Relaxed structures from a DFT study of the (31-42) twin boundary in hcp Ru

They can include metastable forms and reference structures, such as a clean host or a free molecule. Learned potentials proposed many of the starting structures, and made any amorphous part.

One form of the boundary (Ru78), relaxed in r2SCAN:
78
Lattice="6.3328 0 0 -0.5952 6.8602 0 0 0 24.833" pbc="T T T"
Ru 1.07 4.625 0.347
Ru 4.814 4.148 0.536
Ru 5.674 6.61 0.952
Ru 3.078 6.144 1.189
Ru 4.528 1.753 1.61
Ru 1.941 1.248 1.774
Ru 2.796 3.706 2.197
Ru 0.212 3.253 2.448
Ru 1.068 5.731 2.88
Ru 4.814 5.186 2.988
Ru 6.259 0.816 3.395
Ru 3.682 0.352 3.692
Ru 4.543 2.817 4.169
Ru 1.959 2.252 4.261
Ru 2.801 4.787 4.631
Ru 0.208 4.318 4.929
Ru 4.786 6.237 5.361
Ru 1.053 6.748 5.487
Ru -0.058 1.885 5.851
Ru 3.69 1.438 6.336
Ru 2.008 3.396 6.532
Ru 4.629 3.858 6.752
Ru 2.922 5.916 7.194
Ru 6.026 0 7.579
Ru 0.634 4.943 7.919
Ru 0.025 2.454 8.424
Ru 2.775 2.8 8.684
Ru 1.806 0.357 9.023
Ru 4.342 0.869 9.223
Ru 2.918 5.258 9.669
Ru 5.53 5.732 9.915
Ru 4.697 3.262 10.306
Ru 0.915 3.772 10.467
Ru 0.081 1.323 10.862
Ru 2.651 1.797 11.137
Ru 1.218 6.178 11.488
Ru 3.779 6.674 11.712
Ru 2.941 4.214 12.145
Ru 5.532 4.698 12.368
Ru 4.668 2.235 12.763
Ru 0.923 2.712 12.953
Ru 0.064 0.25 13.369
Ru 2.659 0.716 13.606
Ru 1.21 5.107 14.027
Ru 3.796 5.612 14.191
Ru 2.942 3.154 14.613
Ru 5.525 3.607 14.865
Ru 4.669 1.13 15.297
Ru 0.924 1.674 15.405
Ru -0.521 6.044 15.811
Ru 2.055 6.508 16.108
Ru 1.195 4.043 16.586
Ru 3.779 4.608 16.677
Ru 2.937 2.073 17.047
Ru 5.53 2.542 17.346
Ru 0.952 0.623 17.777
Ru 4.685 0.112 17.903
Ru 5.796 4.975 18.268
Ru 2.048 5.423 18.752
Ru 3.729 3.464 18.948
Ru 1.109 3.002 19.169
Ru 2.815 0.944 19.61
Ru 0.307 0 19.996
Ru 5.104 1.918 20.335
Ru 5.713 4.406 20.841
Ru 2.963 4.06 21.101
Ru 3.932 6.503 21.44
Ru 1.395 5.991 21.64
Ru 2.819 1.602 22.085
Ru 0.208 1.129 22.331
Ru 1.04 3.599 22.722
Ru 4.823 3.088 22.883
Ru 5.656 5.537 23.279
Ru 3.087 5.063 23.553
Ru 4.52 0.682 23.905
Ru 1.958 0.186 24.128
Ru 2.797 2.646 24.562
Ru 0.205 2.162 24.785

One form of the boundary (Ru76), relaxed in r2SCAN:
76
Lattice="6.3328 0 0 -0.5952 6.8602 0 0 0 24.292" pbc="T T T"
Ru 1.268 6.626 0.106
Ru 2.725 2.234 0.545
Ru 0.145 1.73 0.771
Ru 0.998 4.207 1.153
Ru 4.746 3.727 1.333
Ru 5.604 6.168 1.808
Ru 3.004 5.701 2.042
Ru 4.455 1.32 2.387
Ru 1.872 0.796 2.566
Ru 2.731 3.292 2.979
Ru 0.138 2.813 3.236
Ru 1.019 5.25 3.738
Ru 4.737 4.742 3.875
Ru 6.191 0.42 4.19
Ru 3.005 6.755 4.477
Ru 1.859 1.941 4.938
Ru 4.461 2.365 4.886
Ru 0.019 3.864 6.094
Ru 2.61 4.279 6.094
Ru 4.726 5.917 6.094
Ru 0.969 6.364 6.094
Ru 1.859 1.941 7.25
Ru 4.461 2.365 7.302
Ru 3.005 6.755 7.711
Ru 6.191 0.42 7.998
Ru 4.737 4.742 8.313
Ru 1.019 5.25 8.451
Ru 0.138 2.813 8.952
Ru 2.731 3.292 9.209
Ru 1.872 0.796 9.622
Ru 4.455 1.32 9.801
Ru 3.004 5.701 10.146
Ru 5.604 6.168 10.381
Ru 4.746 3.727 10.855
Ru 0.998 4.207 11.035
Ru 0.145 1.73 11.417
Ru 2.725 2.234 11.643
Ru 1.268 6.626 12.082
Ru 4.47 0.234 12.252
Ru 3.013 4.626 12.691
Ru 5.592 5.131 12.917
Ru 4.74 2.653 13.299
Ru 0.992 3.133 13.479
Ru 0.133 0.692 13.954
Ru 2.733 1.16 14.188
Ru 1.282 5.54 14.533
Ru 3.865 6.064 14.712
Ru 3.006 3.568 15.125
Ru 5.599 4.047 15.382
Ru 4.718 1.61 15.884
Ru 1.001 2.119 16.021
Ru -0.454 6.44 16.336
Ru 2.732 0.105 16.623
Ru 1.277 4.495 17.032
Ru 3.879 4.92 17.084
Ru 4.768 0.496 18.24
Ru 1.012 0.943 18.24
Ru 3.128 2.581 18.24
Ru 5.719 2.996 18.24
Ru 1.277 4.495 19.448
Ru 3.879 4.92 19.396
Ru 2.732 0.105 19.857
Ru -0.454 6.44 20.144
Ru 1.001 2.119 20.459
Ru 4.718 1.61 20.597
Ru 5.599 4.047 21.098
Ru 3.006 3.568 21.355
Ru 3.865 6.064 21.768
Ru 1.282 5.54 21.947
Ru 2.733 1.16 22.292
Ru 0.133 0.692 22.527
Ru 0.992 3.133 23.001
Ru 4.74 2.653 23.181
Ru 5.592 5.131 23.563
Ru 3.013 4.626 23.789
Ru 4.47 0.234 24.228

One form of the boundary (Ru76), relaxed in r2SCAN:
76
Lattice="6.3328 0 0 -0.5952 6.8602 0 0 0 24.2796" pbc="T T T"
Ru 3.275 4.136 0.237
Ru 0.685 3.645 0.43
Ru 1.544 6.116 0.867
Ru 5.288 5.636 1.066
Ru 0.401 1.232 1.459
Ru 4.154 0.771 1.71
Ru 5.006 3.235 2.105
Ru 2.414 2.729 2.291
Ru 3.252 5.183 2.671
Ru 0.692 4.723 2.974
Ru 2.136 0.335 3.357
Ru 5.281 6.683 3.525
Ru 0.396 2.262 3.899
Ru 4.153 1.805 4.204
Ru 4.983 4.318 4.613
Ru 2.425 3.756 4.76
Ru 3.27 6.172 5.15
Ru 0.673 5.853 5.461
Ru 5.927 0.907 5.974
Ru 2.123 1.516 5.982
Ru 0.353 3.432 6.185
Ru 3.867 0.446 7.309
Ru 2.398 4.86 7.327
Ru 5.053 5.364 7.341
Ru 4.122 2.942 7.912
Ru 0.415 3.388 8.467
Ru 5.947 0.86 8.684
Ru 2.119 1.442 8.798
Ru 0.738 5.814 9.23
Ru 3.324 6.199 9.514
Ru 2.49 3.755 9.906
Ru 5.018 4.308 10.063
Ru 4.213 1.828 10.432
Ru 0.451 2.264 10.78
Ru 5.318 6.678 11.139
Ru 2.189 0.33 11.319
Ru 0.73 4.734 11.718
Ru 3.305 5.177 11.995
Ru 2.462 2.724 12.377
Ru 5.053 3.215 12.57
Ru 4.194 0.744 13.006
Ru 0.45 1.224 13.206
Ru 5.337 5.628 13.599
Ru 1.584 6.089 13.849
Ru 0.732 3.625 14.245
Ru 3.324 4.132 14.431
Ru 2.485 1.677 14.811
Ru 5.046 2.137 15.114
Ru 3.602 6.525 15.497
Ru 0.457 0.177 15.664
Ru 5.341 4.598 16.039
Ru 1.585 5.055 16.344
Ru 0.755 2.542 16.753
Ru 3.313 3.104 16.9
Ru 2.468 0.688 17.29
Ru 5.065 1.007 17.601
Ru 3.614 5.344 18.121
Ru -0.19 5.953 18.114
Ru 5.384 3.428 18.324
Ru 1.871 6.414 19.448
Ru 0.684 1.496 19.481
Ru 3.339 2.001 19.467
Ru 1.616 3.918 20.052
Ru 5.322 3.472 20.607
Ru -0.21 6.001 20.824
Ru 3.619 5.418 20.938
Ru 5 1.046 21.369
Ru 2.414 0.661 21.654
Ru 3.247 3.105 22.046
Ru 0.719 2.552 22.203
Ru 1.525 5.033 22.572
Ru 5.286 4.596 22.92
Ru 0.419 0.183 23.279
Ru 3.548 6.531 23.459
Ru 5.007 2.126 23.858
Ru 2.433 1.683 24.135

One form of the boundary (Ru154), relaxed in r2SCAN:
154
Lattice="12.6655 0 0 -0.5952 6.8602 0 0 0 24.5945" pbc="T T T"
Ru 5.932 4.29 0.204
Ru 12.283 4.279 0.209
Ru 3.366 3.834 0.486
Ru 9.696 3.799 0.533
Ru 4.251 6.277 0.999
Ru 10.526 6.266 0.974
Ru 1.631 5.718 1.06
Ru 7.972 5.749 1.113
Ru 3.076 1.403 1.423
Ru 9.433 1.354 1.602
Ru 0.48 0.934 1.756
Ru 6.854 0.907 1.781
Ru 5.075 2.858 2.135
Ru 11.422 2.865 2.163
Ru 1.341 3.377 2.279
Ru 7.684 3.35 2.301
Ru -0.407 5.361 2.672
Ru 6.02 5.374 2.704
Ru 3.428 4.896 3.15
Ru 9.594 5.101 3.148
Ru 1.731 6.833 3.299
Ru 4.941 0.485 3.553
Ru 11.285 0.674 3.855
Ru 9.567 2.668 3.936
Ru 3.22 2.507 3.953
Ru 5.76 3.378 4.328
Ru 12.158 3.389 4.338
Ru 7.41 1.402 4.522
Ru 1.008 1.475 4.724
Ru -0.198 5.83 5.179
Ru 6.061 5.858 5.177
Ru 8.708 6.24 5.207
Ru 2.518 6.17 5.43
Ru 7.861 3.746 5.703
Ru 1.56 3.754 5.784
Ru 10.406 4.277 5.932
Ru 4.08 4.237 5.983
Ru 9.558 1.789 6.322
Ru 3.243 1.773 6.413
Ru 5.866 2.229 6.594
Ru 12.162 2.29 6.637
Ru 10.709 6.669 6.923
Ru 4.416 6.649 7.05
Ru 1.223 0.313 7.218
Ru 7.563 0.309 7.187
Ru -0.217 4.726 7.594
Ru 6.132 4.698 7.586
Ru 8.701 5.214 7.769
Ru 2.366 5.192 7.881
Ru 1.537 2.717 8.221
Ru 7.867 2.722 8.18
Ru 4.107 3.198 8.436
Ru 10.421 3.212 8.408
Ru 9.583 0.749 8.836
Ru 3.252 0.746 8.893
Ru 5.847 1.233 9.079
Ru 12.174 1.22 9.066
Ru 10.709 5.629 9.448
Ru 4.397 5.62 9.48
Ru 6.981 6.108 9.647
Ru 0.636 6.104 9.682
Ru -0.218 3.638 10.077
Ru 6.104 3.645 10.093
Ru 2.389 4.103 10.337
Ru 8.705 4.118 10.289
Ru 7.86 1.643 10.718
Ru 1.52 1.63 10.762
Ru 10.434 2.151 10.877
Ru 4.107 2.135 10.953
Ru 2.673 6.54 11.34
Ru 8.982 6.549 11.299
Ru 5.838 0.137 11.57
Ru 12.161 0.14 11.567
Ru 4.38 4.535 12.04
Ru 10.728 4.536 11.982
Ru 0.656 5.081 12.129
Ru 6.958 5.09 12.119
Ru -0.212 2.582 12.507
Ru 6.139 2.571 12.501
Ru 8.704 3.026 12.784
Ru 2.375 3.061 12.83
Ru 1.544 0.594 13.271
Ru 7.82 0.583 13.296
Ru 4.098 1.111 13.41
Ru 10.44 1.142 13.357
Ru 8.994 5.457 13.721
Ru 2.638 5.506 13.899
Ru 11.591 5.926 14.054
Ru 5.216 5.953 14.078
Ru 6.996 4.003 14.432
Ru 0.648 3.995 14.461
Ru 4.387 3.51 14.599
Ru 10.729 3.483 14.576
Ru 6.051 1.486 15.002
Ru 12.478 1.499 14.969
Ru 2.477 1.759 15.445
Ru 8.642 1.964 15.447
Ru 10.339 0.027 15.596
Ru 7.129 6.375 15.85
Ru 2.503 4.192 16.233
Ru 8.85 4.353 16.25
Ru 0.785 6.187 16.152
Ru -0.088 3.471 16.635
Ru 6.311 3.483 16.625
Ru 4.661 5.458 16.819
Ru 11.063 5.386 17.021
Ru 3.363 0.62 17.505
Ru 6.009 1.002 17.474
Ru 12.269 1.03 17.477
Ru 9.552 0.69 17.727
Ru 4.21 3.114 18.001
Ru 10.51 3.106 18.081
Ru 1.664 2.583 18.229
Ru 7.99 2.623 18.28
Ru 2.512 5.071 18.62
Ru 8.827 5.087 18.71
Ru -0.091 4.571 18.934
Ru 6.204 4.631 18.891
Ru 1.361 0.192 19.22
Ru 7.654 0.211 19.347
Ru 10.848 6.548 19.515
Ru 4.508 6.551 19.484
Ru 12.287 2.134 19.891
Ru 5.938 2.162 19.884
Ru 3.37 1.646 20.067
Ru 9.705 1.668 20.178
Ru 4.204 4.139 20.477
Ru 10.534 4.143 20.518
Ru 1.649 3.648 20.705
Ru 7.964 3.662 20.733
Ru 2.487 6.111 21.133
Ru 8.818 6.114 21.19
Ru -0.103 5.64 21.363
Ru 6.223 5.627 21.376
Ru 1.362 1.232 21.746
Ru 7.674 1.241 21.777
Ru 5.089 0.752 21.944
Ru 11.435 0.756 21.98
Ru 5.966 3.215 22.39
Ru 12.288 3.222 22.374
Ru 3.365 2.742 22.587
Ru 9.681 2.758 22.634
Ru 4.21 5.218 23.016
Ru 10.551 5.231 23.059
Ru 1.636 4.709 23.174
Ru 7.963 4.725 23.25
Ru 3.088 0.312 23.597
Ru 9.397 0.32 23.637
Ru -0.091 6.72 23.864
Ru 6.232 6.723 23.867
Ru 1.343 2.324 24.28
Ru 7.691 2.325 24.337
Ru 5.113 1.771 24.416
Ru 11.414 1.779 24.426

The cleaved cell (Ru78, net moment 2 μB), relaxed in r2SCAN:
78
Lattice="6.3328 0 0 -0.5952 6.8602 0 0 0 37.833" pbc="T T F"
Ru 4.491 0.865 6.968
Ru 2.949 5.246 7.308
Ru 5.504 5.707 7.491
Ru 4.636 3.307 7.839
Ru 0.912 3.753 8.069
Ru 0.117 1.277 8.453
Ru 2.667 1.758 8.622
Ru 1.226 6.164 9.064
Ru 3.798 6.629 9.252
Ru 2.953 4.162 9.666
Ru 5.536 4.656 9.868
Ru 4.694 2.191 10.291
Ru 0.935 2.691 10.499
Ru 0.083 0.218 10.896
Ru 2.673 0.707 11.134
Ru 1.222 5.102 11.554
Ru 3.808 5.58 11.738
Ru 2.949 3.122 12.143
Ru 5.531 3.589 12.405
Ru 4.677 1.11 12.829
Ru 0.935 1.65 12.942
Ru -0.513 6.021 13.354
Ru 2.068 6.485 13.641
Ru 1.213 4.022 14.124
Ru 3.797 4.581 14.212
Ru 2.953 2.046 14.585
Ru 5.545 2.518 14.884
Ru 0.968 0.602 15.313
Ru 4.699 0.086 15.437
Ru 5.81 4.951 15.803
Ru 2.057 5.4 16.291
Ru 3.739 3.444 16.482
Ru 1.117 2.978 16.718
Ru 2.827 0.924 17.141
Ru -0.277 6.841 17.53
Ru 5.111 1.898 17.87
Ru 5.723 4.388 18.376
Ru 2.977 4.045 18.634
Ru 3.943 6.486 18.971
Ru 1.406 5.974 19.177
Ru 2.834 1.591 19.616
Ru 0.222 1.113 19.863
Ru 1.055 3.582 20.257
Ru 4.835 3.073 20.423
Ru 5.669 5.526 20.818
Ru 3.1 5.046 21.086
Ru 4.531 0.667 21.434
Ru 1.97 0.169 21.659
Ru 2.807 2.629 22.107
Ru 0.214 2.142 22.315
Ru 1.078 4.606 22.699
Ru 4.829 4.138 22.91
Ru 5.688 6.596 23.339
Ru 3.088 6.12 23.538
Ru 4.54 1.73 23.96
Ru 1.957 1.235 24.173
Ru 2.81 3.703 24.574
Ru 0.218 3.223 24.789
Ru 1.071 5.689 25.197
Ru 4.817 5.203 25.405
Ru -0.066 0.803 25.803
Ru 3.684 0.321 26.014
Ru 4.544 2.794 26.444
Ru 1.944 2.306 26.645
Ru 2.814 4.779 27.068
Ru 0.22 4.293 27.285
Ru 1.084 6.747 27.702
Ru 4.831 6.248 27.902
Ru -0.051 1.872 28.323
Ru 3.694 1.391 28.52
Ru 4.515 3.849 28.959
Ru 1.988 3.373 29.11
Ru 2.779 5.827 29.514
Ru 0.203 5.392 29.727
Ru 1.625 0.962 30.109
Ru 5.421 0.516 30.254
Ru -0.047 2.937 30.663
Ru 3.707 2.379 30.865

The cleaved cell (Ru78, net moment 2.1 μB), relaxed in r2SCAN:
78
Lattice="6.3328 0 0 -0.5952 6.8602 0 0 0 37.833" pbc="T T F"
Ru 0.112 2.298 6.852
Ru 2.702 2.858 7.059
Ru 1.829 0.436 7.466
Ru 4.366 0.884 7.607
Ru 2.942 5.316 7.988
Ru 5.52 5.746 8.206
Ru 4.732 3.29 8.614
Ru 0.924 3.771 8.754
Ru 0.103 1.309 9.195
Ru 2.691 1.79 9.401
Ru 1.239 6.165 9.82
Ru 3.823 6.667 10.017
Ru 2.961 4.21 10.425
Ru 5.554 4.697 10.656
Ru 4.684 2.226 11.094
Ru 0.955 2.721 11.267
Ru 0.093 0.243 11.681
Ru 2.676 0.718 11.927
Ru 1.224 5.112 12.337
Ru 3.815 5.611 12.495
Ru 2.964 3.155 12.917
Ru 5.546 3.609 13.176
Ru 4.692 1.131 13.6
Ru 0.947 1.677 13.71
Ru -0.504 6.042 14.129
Ru 2.079 6.508 14.421
Ru 1.218 4.043 14.901
Ru 3.8 4.61 14.988
Ru 2.962 2.074 15.355
Ru 5.553 2.541 15.65
Ru 0.975 0.627 16.089
Ru 4.709 0.115 16.222
Ru 5.818 4.972 16.574
Ru 2.074 5.424 17.053
Ru 3.755 3.465 17.257
Ru 1.133 3.004 17.479
Ru 2.829 0.944 17.92
Ru -0.263 6.85 18.305
Ru 5.123 1.905 18.647
Ru 5.733 4.393 19.152
Ru 2.988 4.035 19.414
Ru 3.956 6.485 19.745
Ru 1.418 5.973 19.952
Ru 2.842 1.585 20.399
Ru 0.233 1.11 20.64
Ru 1.062 3.582 21.03
Ru 4.842 3.071 21.194
Ru 5.675 5.522 21.592
Ru 3.107 5.045 21.86
Ru 4.542 0.665 22.213
Ru 1.979 0.168 22.437
Ru 2.816 2.628 22.88
Ru 0.222 2.142 23.09
Ru 1.09 4.606 23.477
Ru 4.841 4.134 23.687
Ru 5.694 6.595 24.111
Ru 3.093 6.116 24.324
Ru 4.549 1.725 24.731
Ru 1.967 1.231 24.943
Ru 2.81 3.692 25.348
Ru 0.221 3.227 25.556
Ru 1.089 5.69 25.986
Ru 4.822 5.194 26.157
Ru -0.052 0.815 26.577
Ru 3.688 0.314 26.805
Ru 4.563 2.789 27.248
Ru 1.96 2.29 27.436
Ru 2.817 4.748 27.856
Ru 0.238 4.26 28.068
Ru 1.081 6.772 28.477
Ru 4.867 6.252 28.61
Ru -0.082 1.84 29.079
Ru 3.687 1.425 29.279
Ru 4.512 3.868 29.675
Ru 1.97 3.405 29.812
Ru 2.813 5.842 30.214
Ru 0.206 5.455 30.407
Ru 5.471 0.288 30.981
